Tetragonal LuZr4TiGe4 from first principles

LuZr4TiGe4 was derived from ScZr4TiSi4 (P4/m; itself a constructed crystal) by replacing Si by Ge, then replacing Sc by Lu.

Our DFT code relaxed the cell in r2SCAN, with our DFT code's soft PAW datasets, plane waves to 500 eV, Gaussian smearing of 0.1 eV. A copy was also relaxed with the hybrid HSE06 (our DFT code), PBEsol (our DFT code) and the hybrid HISS+SOC (our DFT code).

Computing times, on virtual CPUs of a shared AMD EPYC server
Method | k-points | One run
r2SCAN (our DFT code) | 5×5×9 | 72 s on 1 CPU
PBEsol (our DFT code) | 5×5×9 | 46 s on 1 CPU
rMS-RPBEl (VASP) | 5×5×9 | not given
revTPSS (VASP) | 5×5×9 | not given
HSE06 (our DFT code) | 5×5×9 | 49 s on 8 CPUs
HISS+SOC (our DFT code) | 5×5×9 | 5.2 min on 16 CPUs
One run is the wall time to compute the 10-atom cell from scratch, at fixed geometry with those k-points, plus any analysis of its bands, orbitals and charges, which differs between methods.

HSE06 tends to make a metal's bands too wide and its moments too large, so a GGA is often nearer to measurement. HISS+SOC tends to make a metal's bands too wide and its moments too large, so a GGA is often nearer to measurement. HISS is a doubly range-separated hybrid on PBE, with exact exchange only at middle range. The density of states is a broadened average over interpolated bands, and can be 20% or more from the value at the Fermi level itself.

The crystal is tetragonal (P4/m). Its primitive cell in POSCAR format:
LuZr4TiGe4
1.0
7.1472 0 0
0 7.1472 0
0 0 3.7913
Ge Lu Ti Zr
4 1 1 4
Direct
0.1345 0.627 0
0.8655 0.373 0
0.373 0.1345 0
0.627 0.8655 0
0 0 0
0.5 0.5 0
0.1774 0.3381 0.5
0.8226 0.6619 0.5
0.6619 0.1774 0.5
0.3381 0.8226 0.5

Property | r2SCAN | HSE06 | PBEsol | HISS+SOC
Formation energy (eV/atom) | −0.824 | −0.833 | −0.827 | n/a
Volume per atom (Å³) | 19.37 | 19.31 | 18.80 | 19.15
Bulk modulus (GPa) | 121 | 125 | 125 | n/a
Density of states at E_F (states/eV per atom) | 0.86 | 0.65 | 0.94 | 0.59
Shear modulus (GPa) | 78 | 77 | 78 | n/a
Debye temperature from elasticity (K) | 394 | 394 | 394 | n/a
Highest phonon at Γ (cm⁻¹) | n/a | n/a | 254 | n/a

It has no band gap in r2SCAN, and the states at the Fermi level are mainly Zr d and Ti d. It has none in HSE06 or HISS+SOC either. The machine-learned potential SevenNet-l3i5 disagrees on the shear modulus, giving 47 GPa.

At 0 K, PBEsol finds no imaginary vibration at the zone centre.